Relaxed surfaces of Y4Al2O9 (P21/c)

Miller indices refer to the conventional cell with roughly a = 7.4 Å, b = 10.5 Å, c = 11.1 Å, beta = 108.6°. A slab's termination, or an adsorbate's site, needn't be the most stable one. Unless it was free, the lattice is the bulk crystal's, which may come from another functional.

A (20-1) slab (16 Al, 72 O and 32 Y atoms), relaxed in r2SCAN with the first 34 atoms held:
120
Lattice="10.4701 0 0 0 21.1191 0 0 0 23.2845" pbc="T T F"
O 2.477 13.189 8.847
O 8.011 16.06 8.854
O 2.46 15.67 10.085
O 7.993 18.541 10.092
O 7.654 0.435 10.161
Al 1.861 6.52 10.185
Al 7.118 9.247 10.183
O 2.735 18.712 10.181
Y 6.385 2.304 10.344
O 5.157 4.177 10.339
O 0.193 7.019 10.321
O 5.414 8.981 10.318
O 0.062 11.726 10.346
O 10.392 1.18 10.443
O 2.732 1.267 10.393
Y 1.15 3.053 10.437
O 7.967 4.09 10.389
Y 6.567 5.972 10.425
Y 1.267 9.707 10.427
Y 6.236 12.643 10.427
Y 1.001 13.833 10.354
O 5.297 14.751 10.436
Y 6.502 16.77 10.355
Y 1.332 20.504 10.356
O 0.179 17.495 10.464
O 5.429 19.457 10.461
O 2.419 4.922 10.62
O 7.97 7.764 10.601
Al 1.883 17.229 10.599
Al 7.096 19.957 10.597
O 2.758 7.935 10.69
O 7.695 10.806 10.697
O 2.776 10.416 11.928
O 7.712 13.287 11.935
O 2.036 5.062 6.395
O 2.934 8.183 6.639
O 2.692 11.763 6.614
O 0.332 1.051 6.771
Al 1.842 6.767 6.821
O 0.305 7.582 6.768
Al 1.949 17.065 6.81
O 2.907 18.491 6.83
Y 1.094 3.193 6.854
Y 1.382 9.847 6.919
O 10.389 11.669 6.905
O 2.421 15.431 6.862
O 0.369 17.761 6.913
Y 1.261 13.367 6.965
Y 1.187 20.107 6.967
O 2.667 2.796 8.221
Al 3.43 11.796 8.222
O 2.751 20.872 8.231
O 7.793 2.588 8.288
O 8.229 5.729 8.381
Y 9.305 7.611 8.438
O 10.352 14.434 8.446
Y 9.288 1.086 8.53
O 2.426 6.513 8.528
O 7.781 9.311 8.501
O 10.29 3.47 8.559
Y 4.024 8.213 8.58
O 0.108 9.493 8.64
Y 9.076 11.139 8.599
Y 4.202 18.986 8.644
O 10.312 19.993 8.618
Al 8.586 4.085 8.725
Y 3.818 4.755 8.663
O 4.938 12.496 8.667
Al 8.666 14.509 8.674
Y 4.021 14.92 8.687
O 4.936 16.978 8.708
Y 9.518 17.782 8.709
Al 3.447 1.289 8.798
O 5.187 6.406 8.771
O 2.861 10.2 8.767
O 5.123 1.422 8.886
O 7.864 13.05 8.878
O 10.359 3.936 11.896
O 2.629 13.425 11.904
Al 8.682 4.068 11.984
O 8.097 16.276 12.014
O 10.422 20.071 12.011
Y 9.053 0.602 12.118
Al 3.351 1.272 12.057
Y 9.436 7.491 12.139
Y 4.283 8.695 12.073
O 10.171 9.499 12.075
Y 9.255 11.555 12.095
Al 3.431 11.967 12.108
O 10.174 13.982 12.115
O 5.343 16.983 12.142
O 5.054 1.887 12.223
O 5.076 6.484 12.163
Y 3.84 15.337 12.182
Y 9.259 18.264 12.202
Y 4.052 4.271 12.253
O 5.117 12.042 12.336
O 2.545 17.165 12.28
Y 4.068 18.865 12.344
O 7.662 19.963 12.255
O 2.993 20.747 12.401
O 2.557 2.769 12.493
O 7.902 2.561 12.561
O 7.986 5.604 12.551
Al 8.664 14.681 12.56
Y 6.421 6.37 13.814
Y 6.495 13.11 13.817
Y 6.329 2.165 13.928
O 5.603 8.715 13.869
O 7.656 11.046 13.92
O 5.152 14.807 13.876
Y 6.617 16.629 13.863
O 5.566 4.306 14.01
O 8.141 7.986 13.952
Al 7.183 9.411 13.972
O 5.539 18.895 14.014
Al 7.077 19.71 13.961
O 8.168 18.293 14.142
O 7.926 14.715 14.167
O 7.27 0.295 14.386

A (20-1) slab with H2O added as an adsorbate (16 Al, 2 H, 73 O and 32 Y atoms), relaxed in r2SCAN with the first 45 atoms held:
123
Lattice="10.4701 0 0 0 21.1191 0 0 0 23.2845" pbc="T T F"
O 2.036 5.062 6.397
O 2.934 8.183 6.641
O 2.692 11.763 6.616
O 0.332 1.051 6.772
Al 1.842 6.767 6.822
O 0.305 7.582 6.769
Al 1.949 17.065 6.811
O 2.907 18.491 6.832
Y 1.094 3.193 6.855
Y 1.382 9.847 6.92
O 10.389 11.669 6.907
O 2.421 15.431 6.864
O 0.369 17.761 6.915
Y 1.261 13.367 6.966
Y 1.187 20.107 6.969
O 2.667 2.796 8.222
Al 3.43 11.796 8.224
O 2.751 20.872 8.233
O 7.793 2.588 8.29
O 8.229 5.729 8.382
Y 9.305 7.611 8.44
O 10.352 14.434 8.448
Y 9.288 1.086 8.531
O 2.426 6.513 8.529
O 7.781 9.311 8.503
O 10.29 3.47 8.561
Y 4.024 8.213 8.582
O 0.108 9.493 8.641
Y 9.076 11.139 8.6
Y 4.202 18.986 8.645
O 10.312 19.993 8.62
Al 8.586 4.085 8.726
Y 3.818 4.755 8.665
O 4.938 12.496 8.668
Al 8.666 14.509 8.676
Y 4.021 14.92 8.688
O 4.936 16.978 8.709
Y 9.518 17.782 8.711
Al 3.447 1.289 8.799
O 5.187 6.406 8.772
O 2.861 10.2 8.768
O 2.477 13.189 8.848
O 5.123 1.422 8.887
O 7.864 13.05 8.88
O 8.011 16.06 8.855
Al 7.114 9.293 10.088
O 7.977 18.501 10.066
O 7.734 0.35 10.153
Y 6.455 2.284 10.193
Al 1.832 6.546 10.182
O 5.389 9.15 10.235
O 2.493 15.649 10.171
O 2.664 18.668 10.173
O 5.191 4.144 10.289
Y 6.638 5.94 10.268
O 0.189 7.102 10.327
O 0.094 11.73 10.33
Y 6.443 16.734 10.317
O 2.686 1.305 10.399
O 7.955 4.087 10.374
Y 6.238 12.622 10.365
O 5.415 19.389 10.422
O 10.348 1.259 10.518
Y 1.218 9.71 10.528
Y 1.032 13.796 10.461
O 5.319 14.761 10.492
O 0.161 17.372 10.546
O 2.525 4.979 10.606
Al 7.056 19.917 10.551
Y 1.338 20.582 10.561
Y 1.148 3.134 10.74
O 7.84 7.823 10.733
O 2.765 7.947 10.696
O 7.695 10.844 10.679
Al 1.893 17.187 10.797
Al 3.412 1.304 12.042
Al 8.641 4.086 11.998
O 10.334 4.239 11.988
Y 4.345 8.674 12.026
O 7.589 13.271 12.032
O 2.654 13.408 11.987
O 5.094 1.905 12.098
O 5.083 6.48 12.098
O 10.124 9.498 12.098
O 2.81 10.371 12.083
Y 9.224 11.531 12.104
O 8.107 16.178 12.071
O 10.36 20.017 12.094
Y 8.936 0.582 12.205
Y 4.158 4.278 12.203
Y 9.397 7.433 12.169
Al 3.443 11.931 12.186
O 10.135 13.827 12.174
Y 3.906 15.311 12.238
Y 9.181 18.227 12.157
Y 4.049 18.899 12.248
O 7.57 19.854 12.208
O 5.131 12.03 12.333
O 5.415 17.068 12.277
O 2.953 20.758 12.325
O 2.616 17.166 12.408
O 7.934 2.564 12.523
O 2.574 2.786 12.509
O 7.935 5.631 12.49
Al 8.653 14.576 12.606
Y 6.406 6.357 13.77
O 5.639 8.7 13.842
O 7.685 10.995 13.927
Y 6.473 12.975 13.854
O 5.181 14.745 13.921
Y 6.739 16.404 13.913
Al 7.126 19.817 13.931
Y 6.236 2.115 13.968
O 5.596 4.305 13.951
O 8.182 7.937 14.01
Al 7.227 9.354 13.982
O 5.355 19.601 14.049
O 7.644 0.343 14.199
O 7.969 14.6 14.242
O 7.926 18.262 14.178
H 4.985 20.446 14.454
O 4.727 0.911 14.955
H 3.809 0.995 15.218

A (20-1) slab with H2O added as an adsorbate (16 Al, 2 H, 73 O and 32 Y atoms), relaxed in r2SCAN with the first 45 atoms held:
123
Lattice="10.4701 0 0 0 21.1191 0 0 0 23.2845" pbc="T T F"
O 2.036 5.062 6.397
O 2.934 8.183 6.641
O 2.692 11.763 6.616
O 0.332 1.051 6.772
Al 1.842 6.767 6.822
O 0.305 7.582 6.769
Al 1.949 17.065 6.811
O 2.907 18.491 6.832
Y 1.094 3.193 6.855
Y 1.382 9.847 6.92
O 10.389 11.669 6.907
O 2.421 15.431 6.864
O 0.369 17.761 6.915
Y 1.261 13.367 6.966
Y 1.187 20.107 6.969
O 2.667 2.796 8.222
Al 3.43 11.796 8.224
O 2.751 20.872 8.233
O 7.793 2.588 8.29
O 8.229 5.729 8.382
Y 9.305 7.611 8.44
O 10.352 14.434 8.448
Y 9.288 1.086 8.531
O 2.426 6.513 8.529
O 7.781 9.311 8.503
O 10.29 3.47 8.561
Y 4.024 8.213 8.582
O 0.108 9.493 8.641
Y 9.076 11.139 8.6
Y 4.202 18.986 8.645
O 10.312 19.993 8.62
Al 8.586 4.085 8.726
Y 3.818 4.755 8.665
O 4.938 12.496 8.668
Al 8.666 14.509 8.676
Y 4.021 14.92 8.688
O 4.936 16.978 8.709
Y 9.518 17.782 8.711
Al 3.447 1.289 8.799
O 5.187 6.406 8.772
O 2.861 10.2 8.768
O 2.477 13.189 8.848
O 5.123 1.422 8.887
O 7.864 13.05 8.88
O 8.011 16.06 8.855
O 7.958 18.533 10.025
Al 7.124 9.289 10.101
O 2.638 18.672 10.126
O 7.739 0.373 10.181
Y 6.449 2.279 10.167
Al 1.798 6.564 10.198
O 5.391 9.137 10.238
O 2.491 15.658 10.165
O 5.189 4.133 10.325
Y 6.666 5.985 10.254
O 0.13 7.05 10.265
O 0.081 11.775 10.315
Y 6.451 16.713 10.288
O 2.694 1.297 10.389
O 8.003 4.068 10.402
Y 6.229 12.634 10.373
O 5.384 19.467 10.44
O 10.354 1.274 10.51
Y 1.233 9.788 10.516
Y 1.014 13.834 10.457
O 5.309 14.737 10.461
O 0.173 17.392 10.537
Y 1.246 3.047 10.587
O 2.495 4.958 10.568
Al 7.041 19.921 10.567
Y 1.372 20.52 10.566
O 7.839 7.816 10.749
O 2.753 7.967 10.659
O 7.687 10.852 10.69
Al 1.906 17.199 10.794
Al 3.422 1.297 12.025
Al 8.645 4.109 12.022
Y 4.313 8.681 12.013
O 7.564 13.338 12.035
O 2.599 13.412 11.999
O 8.06 16.265 12.028
O 10.387 4.085 12.056
O 5.118 6.483 12.082
O 10.156 9.61 12.091
O 2.837 10.394 12.066
Y 9.201 11.614 12.098
O 10.082 13.926 12.142
O 5.353 17.001 12.135
O 10.388 20.054 12.093
Y 8.962 0.536 12.17
O 5.124 1.831 12.174
Y 4.122 4.381 12.204
Y 9.529 7.541 12.249
Al 3.436 11.965 12.2
Y 3.882 15.308 12.219
Y 9.213 18.215 12.178
O 7.594 19.872 12.221
O 2.982 20.769 12.344
O 5.115 12.116 12.358
O 2.6 17.184 12.412
Y 4.118 18.867 12.379
O 2.603 2.799 12.456
H 0.365 4.909 12.47
O 8.019 2.58 12.614
O 8.043 5.64 12.554
Al 8.597 14.678 12.604
O 0.86 6.302 12.937
Y 6.461 6.432 13.746
O 5.631 8.713 13.815
Y 6.36 2.195 13.877
O 5.616 4.317 13.945
H 1.085 6.24 13.869
O 7.649 11.069 13.924
Y 6.452 13.109 13.876
O 5.134 14.847 13.936
Y 6.616 16.621 13.884
O 8.166 8.013 14.016
Al 7.2 9.427 13.961
Al 7.088 19.703 13.951
O 5.522 18.953 14.052
O 7.9 14.746 14.227
O 8.16 18.287 14.154
O 7.379 0.307 14.262

A (20-1) slab with H2O added as an adsorbate (16 Al, 2 H, 73 O and 32 Y atoms), relaxed in r2SCAN with the first 45 atoms held:
123
Lattice="10.4701 0 0 0 21.1191 0 0 0 23.2845" pbc="T T F"
O 2.036 5.062 6.397
O 2.934 8.183 6.641
O 2.692 11.763 6.616
O 0.332 1.051 6.772
Al 1.842 6.767 6.822
O 0.305 7.582 6.769
Al 1.949 17.065 6.811
O 2.907 18.491 6.832
Y 1.094 3.193 6.855
Y 1.382 9.847 6.92
O 10.389 11.669 6.907
O 2.421 15.431 6.864
O 0.369 17.761 6.915
Y 1.261 13.367 6.966
Y 1.187 20.107 6.969
O 2.667 2.796 8.222
Al 3.43 11.796 8.224
O 2.751 20.872 8.233
O 7.793 2.588 8.29
O 8.229 5.729 8.382
Y 9.305 7.611 8.44
O 10.352 14.434 8.448
Y 9.288 1.086 8.531
O 2.426 6.513 8.529
O 7.781 9.311 8.503
O 10.29 3.47 8.561
Y 4.024 8.213 8.582
O 0.108 9.493 8.641
Y 9.076 11.139 8.6
Y 4.202 18.986 8.645
O 10.312 19.993 8.62
Al 8.586 4.085 8.726
Y 3.818 4.755 8.665
O 4.938 12.496 8.668
Al 8.666 14.509 8.676
Y 4.021 14.92 8.688
O 4.936 16.978 8.709
Y 9.518 17.782 8.711
Al 3.447 1.289 8.799
O 5.187 6.406 8.772
O 2.861 10.2 8.768
O 2.477 13.189 8.848
O 5.123 1.422 8.887
O 7.864 13.05 8.88
O 8.011 16.06 8.855
O 7.732 18.615 9.575
Al 7.11 9.308 10.088
O 7.72 0.383 10.215
Y 6.455 2.278 10.156
Al 1.823 6.553 10.181
O 5.385 9.146 10.232
O 2.494 15.653 10.176
O 2.65 18.663 10.16
O 5.192 4.139 10.309
Y 6.645 5.949 10.264
O 0.175 7.098 10.326
O 0.082 11.75 10.33
Y 6.473 16.768 10.255
O 2.693 1.31 10.398
O 7.967 4.076 10.389
Y 6.231 12.65 10.367
O 5.317 14.734 10.45
O 10.346 1.26 10.513
Y 1.216 9.756 10.529
Y 1.009 13.824 10.455
O 5.333 19.53 10.486
Al 7.031 19.901 10.495
O 2.535 4.986 10.603
O 0.159 17.39 10.566
Y 1.364 20.556 10.556
Y 1.158 3.129 10.718
O 7.829 7.831 10.735
O 2.753 7.951 10.702
O 7.684 10.855 10.69
Al 1.891 17.194 10.775
Al 3.41 1.308 12.025
Al 8.701 4.131 11.99
O 10.388 4.282 11.963
Y 4.336 8.689 12.019
O 2.595 13.395 11.992
O 7.567 13.351 12.032
O 8.065 16.312 12.022
Y 8.944 0.489 12.145
O 5.092 6.484 12.103
O 10.117 9.547 12.095
O 2.827 10.378 12.083
Y 9.194 11.614 12.1
O 10.071 13.909 12.129
O 5.313 16.993 12.098
O 7.671 19.675 12.122
O 10.427 20.051 12.123
O 5.11 1.893 12.173
Y 4.149 4.319 12.204
Y 9.403 7.498 12.165
Al 3.434 11.95 12.197
Y 3.915 15.273 12.179
Y 4.115 18.903 12.328
O 5.113 12.113 12.355
O 2.545 17.15 12.441
Y 9.419 18.134 12.437
O 2.985 20.784 12.371
O 2.601 2.802 12.503
O 7.965 5.65 12.503
O 8.053 2.597 12.602
Al 8.604 14.71 12.591
H 1.422 17.035 13.342
Y 6.402 2.203 13.842
Y 6.429 6.406 13.761
O 5.639 8.72 13.828
Y 6.595 16.64 13.847
O 0.454 17.016 13.751
O 7.663 11.062 13.924
Y 6.463 13.119 13.87
O 5.13 14.841 13.924
Al 7.092 19.663 13.855
O 5.627 4.31 13.968
O 8.17 7.992 14
Al 7.215 9.419 13.966
O 5.512 18.957 13.987
O 7.404 0.27 14.095
O 7.899 14.766 14.213
O 8.125 18.278 14.258
H 0.447 16.891 14.701

A (20-1) slab with H2O added as an adsorbate (16 Al, 2 H, 73 O and 32 Y atoms), relaxed in r2SCAN with the first 45 atoms held:
123
Lattice="10.4701 0 0 0 21.1191 0 0 0 23.2845" pbc="T T F"
O 2.036 5.062 6.397
O 2.934 8.183 6.641
O 2.692 11.763 6.616
O 0.332 1.051 6.772
Al 1.842 6.767 6.822
O 0.305 7.582 6.769
Al 1.949 17.065 6.811
O 2.907 18.491 6.832
Y 1.094 3.193 6.855
Y 1.382 9.847 6.92
O 10.389 11.669 6.907
O 2.421 15.431 6.864
O 0.369 17.761 6.915
Y 1.261 13.367 6.966
Y 1.187 20.107 6.969
O 2.667 2.796 8.222
Al 3.43 11.796 8.224
O 2.751 20.872 8.233
O 7.793 2.588 8.29
O 8.229 5.729 8.382
Y 9.305 7.611 8.44
O 10.352 14.434 8.448
Y 9.288 1.086 8.531
O 2.426 6.513 8.529
O 7.781 9.311 8.503
O 10.29 3.47 8.561
Y 4.024 8.213 8.582
O 0.108 9.493 8.641
Y 9.076 11.139 8.6
Y 4.202 18.986 8.645
O 10.312 19.993 8.62
Al 8.586 4.085 8.726
Y 3.818 4.755 8.665
O 4.938 12.496 8.668
Al 8.666 14.509 8.676
Y 4.021 14.92 8.688
O 4.936 16.978 8.709
Y 9.518 17.782 8.711
Al 3.447 1.289 8.799
O 5.187 6.406 8.772
O 2.861 10.2 8.768
O 2.477 13.189 8.848
O 5.123 1.422 8.887
O 7.864 13.05 8.88
O 8.011 16.06 8.855
Al 7.099 9.302 10.082
O 7.989 18.517 10.076
O 2.639 18.662 10.12
O 7.735 0.355 10.175
Y 6.458 2.277 10.167
Al 1.811 6.562 10.179
O 5.376 9.135 10.226
O 2.49 15.642 10.194
O 5.188 4.125 10.308
Y 6.643 5.952 10.266
O 0.139 7.007 10.329
O 0.066 11.767 10.346
Y 6.449 16.726 10.3
O 2.693 1.296 10.396
O 7.969 4.07 10.39
Y 6.202 12.625 10.356
O 10.353 1.251 10.505
Y 1.028 13.777 10.526
O 5.301 14.759 10.451
O 0.165 17.379 10.535
O 5.417 19.373 10.462
Y 1.381 20.545 10.549
O 2.527 4.992 10.609
Y 1.274 9.845 10.554
Al 7.056 19.908 10.591
Y 1.171 3.125 10.717
O 7.821 7.83 10.736
O 2.722 7.972 10.71
O 7.681 10.84 10.686
Al 1.891 17.202 10.786
Al 3.428 1.286 12.018
Al 8.683 4.109 12
O 10.373 4.135 12.027
Y 4.303 8.744 12.025
Y 8.992 0.562 12.146
O 5.089 6.475 12.087
O 10.13 9.55 12.085
Y 9.166 11.596 12.104
O 7.52 13.257 12.074
O 2.578 13.397 12.102
Y 3.811 15.28 12.108
O 8.057 16.25 12.085
O 10.402 20.047 12.091
O 5.13 1.836 12.165
Y 4.142 4.332 12.199
Y 9.402 7.519 12.155
O 2.835 10.421 12.167
O 5.09 12.177 12.189
O 10.015 13.897 12.187
O 5.347 16.917 12.188
Y 9.228 18.218 12.17
O 7.608 19.892 12.245
O 3.021 20.745 12.341
O 2.59 17.166 12.401
Y 4.12 18.841 12.379
O 2.624 2.779 12.499
O 7.978 5.64 12.505
O 7.992 2.576 12.587
Al 3.43 11.979 12.68
Al 8.499 14.619 12.651
Y 6.416 6.392 13.747
O 5.615 8.674 13.838
Y 6.365 2.19 13.875
O 7.6 11.023 13.944
Y 6.293 12.884 13.854
Y 6.647 16.682 13.911
O 5.602 4.304 13.966
O 8.166 7.976 14.008
Al 7.18 9.373 13.991
O 5.54 18.922 14.049
Al 7.092 19.718 13.966
O 4.898 14.896 14.142
O 7.662 14.685 14.225
O 8.16 18.287 14.171
O 7.347 0.305 14.321
O 3.944 12.121 14.436
H 4.239 14.612 14.784
H 3.418 11.798 15.167

A (20-1) slab with NH3 added as an adsorbate (16 Al, 3 H, 1 N, 72 O and 32 Y atoms), relaxed in r2SCAN with the first 45 atoms held:
124
Lattice="10.4701 0 0 0 21.1191 0 0 0 23.2845" pbc="T T F"
O 2.036 5.062 6.397
O 2.934 8.183 6.641
O 2.692 11.763 6.616
O 0.332 1.051 6.772
Al 1.842 6.767 6.822
O 0.305 7.582 6.769
Al 1.949 17.065 6.811
O 2.907 18.491 6.832
Y 1.094 3.193 6.855
Y 1.382 9.847 6.92
O 10.389 11.669 6.907
O 2.421 15.431 6.864
O 0.369 17.761 6.915
Y 1.261 13.367 6.966
Y 1.187 20.107 6.969
O 2.667 2.796 8.222
Al 3.43 11.796 8.224
O 2.751 20.872 8.233
O 7.793 2.588 8.29
O 8.229 5.729 8.382
Y 9.305 7.611 8.44
O 10.352 14.434 8.448
Y 9.288 1.086 8.531
O 2.426 6.513 8.529
O 7.781 9.311 8.503
O 10.29 3.47 8.561
Y 4.024 8.213 8.582
O 0.108 9.493 8.641
Y 9.076 11.139 8.6
Y 4.202 18.986 8.645
O 10.312 19.993 8.62
Al 8.586 4.085 8.726
Y 3.818 4.755 8.665
O 4.938 12.496 8.668
Al 8.666 14.509 8.676
Y 4.021 14.92 8.688
O 4.936 16.978 8.709
Y 9.518 17.782 8.711
Al 3.447 1.289 8.799
O 5.187 6.406 8.772
O 2.861 10.2 8.768
O 2.477 13.189 8.848
O 5.123 1.422 8.887
O 7.864 13.05 8.88
O 8.011 16.06 8.855
Al 7.104 9.306 10.082
O 7.974 18.525 10.053
O 2.639 18.673 10.127
O 7.736 0.363 10.177
Y 6.457 2.275 10.164
Al 1.822 6.563 10.182
O 5.38 9.153 10.216
O 2.493 15.661 10.163
O 5.192 4.133 10.311
Y 6.645 5.95 10.264
O 0.157 7.042 10.328
O 0.076 11.762 10.329
Y 6.455 16.72 10.288
O 2.694 1.305 10.397
O 7.969 4.07 10.392
Y 6.188 12.619 10.385
O 5.401 19.42 10.449
O 10.35 1.261 10.512
Y 1.258 9.815 10.534
Y 1.041 13.816 10.472
O 5.32 14.737 10.456
O 0.168 17.379 10.538
O 2.533 4.994 10.609
Al 7.048 19.915 10.581
Y 1.38 20.546 10.558
Y 1.168 3.128 10.718
O 7.822 7.832 10.735
O 2.745 7.969 10.703
O 7.68 10.845 10.693
Al 1.902 17.203 10.79
O 2.646 13.402 11.935
Al 3.424 1.296 12.02
Al 8.687 4.116 12.001
O 10.377 4.187 12.008
Y 4.327 8.747 12.016
O 7.579 13.322 12.023
O 8.075 16.246 12.035
O 5.094 6.496 12.095
O 10.134 9.548 12.089
O 2.815 10.399 12.144
Y 9.195 11.596 12.089
O 10.395 20.049 12.094
Y 8.981 0.552 12.154
O 5.127 1.855 12.17
Y 4.148 4.331 12.204
Y 9.404 7.511 12.154
O 10.104 13.878 12.204
Y 3.879 15.297 12.177
O 5.363 16.965 12.156
Y 9.214 18.219 12.173
O 7.597 19.886 12.236
O 3.007 20.762 12.349
O 5.131 12.044 12.359
O 2.601 17.172 12.407
Y 4.115 18.856 12.378
O 2.621 2.791 12.501
O 7.973 5.647 12.503
Al 3.411 11.974 12.511
O 8.01 2.586 12.604
Al 8.609 14.66 12.611
Y 6.423 6.407 13.75
O 5.628 8.734 13.843
Y 6.466 13.058 13.844
Y 6.374 2.188 13.877
Y 6.615 16.603 13.889
O 5.613 4.316 13.968
O 8.166 7.988 13.996
Al 7.212 9.413 13.972
O 7.685 11.049 13.95
O 5.04 14.731 13.974
Al 7.075 19.693 13.958
O 5.515 18.925 14.055
O 7.876 14.726 14.225
O 8.137 18.26 14.153
O 7.344 0.293 14.3
N 3.084 12.425 14.459
H 2.103 12.677 14.54
H 3.616 13.302 14.604
H 3.292 11.772 15.208

A (20-1) slab with NH3 added as an adsorbate (16 Al, 3 H, 1 N, 72 O and 32 Y atoms), relaxed in r2SCAN with the first 45 atoms held:
124
Lattice="10.4701 0 0 0 21.1191 0 0 0 23.2845" pbc="T T F"
O 2.036 5.062 6.397
O 2.934 8.183 6.641
O 2.692 11.763 6.616
O 0.332 1.051 6.772
Al 1.842 6.767 6.822
O 0.305 7.582 6.769
Al 1.949 17.065 6.811
O 2.907 18.491 6.832
Y 1.094 3.193 6.855
Y 1.382 9.847 6.92
O 10.389 11.669 6.907
O 2.421 15.431 6.864
O 0.369 17.761 6.915
Y 1.261 13.367 6.966
Y 1.187 20.107 6.969
O 2.667 2.796 8.222
Al 3.43 11.796 8.224
O 2.751 20.872 8.233
O 7.793 2.588 8.29
O 8.229 5.729 8.382
Y 9.305 7.611 8.44
O 10.352 14.434 8.448
Y 9.288 1.086 8.531
O 2.426 6.513 8.529
O 7.781 9.311 8.503
O 10.29 3.47 8.561
Y 4.024 8.213 8.582
O 0.108 9.493 8.641
Y 9.076 11.139 8.6
Y 4.202 18.986 8.645
O 10.312 19.993 8.62
Al 8.586 4.085 8.726
Y 3.818 4.755 8.665
O 4.938 12.496 8.668
Al 8.666 14.509 8.676
Y 4.021 14.92 8.688
O 4.936 16.978 8.709
Y 9.518 17.782 8.711
Al 3.447 1.289 8.799
O 5.187 6.406 8.772
O 2.861 10.2 8.768
O 2.477 13.189 8.848
O 5.123 1.422 8.887
O 7.864 13.05 8.88
O 8.011 16.06 8.855
O 7.969 18.513 10.041
Al 7.111 9.3 10.087
O 2.64 18.676 10.137
O 7.734 0.361 10.16
Y 6.46 2.276 10.175
Al 1.826 6.55 10.181
O 5.386 9.144 10.234
O 2.493 15.654 10.173
O 5.19 4.136 10.303
Y 6.643 5.944 10.265
O 0.177 7.086 10.327
O 0.089 11.741 10.331
Y 6.446 16.731 10.301
O 2.681 1.312 10.39
O 7.962 4.081 10.381
Y 6.232 12.637 10.367
O 5.404 19.42 10.431
O 10.345 1.264 10.519
Y 1.219 9.74 10.527
Y 1.027 13.818 10.462
O 5.316 14.747 10.476
O 0.167 17.374 10.544
O 2.528 4.983 10.607
Al 7.052 19.918 10.552
Y 1.353 20.559 10.563
Y 1.146 3.131 10.726
O 7.832 7.826 10.734
O 2.756 7.949 10.701
O 7.69 10.847 10.683
Al 1.905 17.203 10.799
Al 3.406 1.307 12.009
Al 8.66 4.101 11.999
O 10.353 4.233 11.994
Y 4.338 8.687 12.023
O 7.581 13.291 12.037
O 2.634 13.407 11.99
O 8.091 16.209 12.05
O 5.102 1.869 12.142
O 5.083 6.479 12.102
O 10.123 9.517 12.096
O 2.815 10.378 12.083
Y 9.211 11.565 12.103
O 10.379 20.035 12.102
Y 8.947 0.559 12.196
Y 4.152 4.305 12.203
Y 9.398 7.466 12.166
Al 3.441 11.943 12.191
O 10.111 13.855 12.165
Y 3.895 15.321 12.229
O 5.398 17.024 12.213
Y 9.2 18.224 12.165
O 7.596 19.861 12.201
O 5.127 12.046 12.342
Y 4.11 18.905 12.349
O 2.615 17.177 12.413
O 2.963 20.782 12.354
O 2.594 2.789 12.512
O 7.945 5.638 12.493
O 7.966 2.58 12.562
Al 8.63 14.616 12.605
Y 6.414 6.376 13.765
O 5.637 8.699 13.839
Y 6.301 2.14 13.912
O 7.673 11.018 13.931
Y 6.459 13.031 13.863
O 5.159 14.778 13.929
Y 6.696 16.497 13.893
Al 7.08 19.758 13.919
O 5.603 4.299 13.965
O 8.174 7.955 14.009
Al 7.218 9.377 13.978
O 5.4 19.34 14.045
O 7.553 0.324 14.209
O 7.935 14.663 14.235
O 8.037 18.266 14.153
H 4.741 20.95 14.804
H 3.591 0.985 15.041
N 4.575 0.783 15.193
H 4.696 0.685 16.196
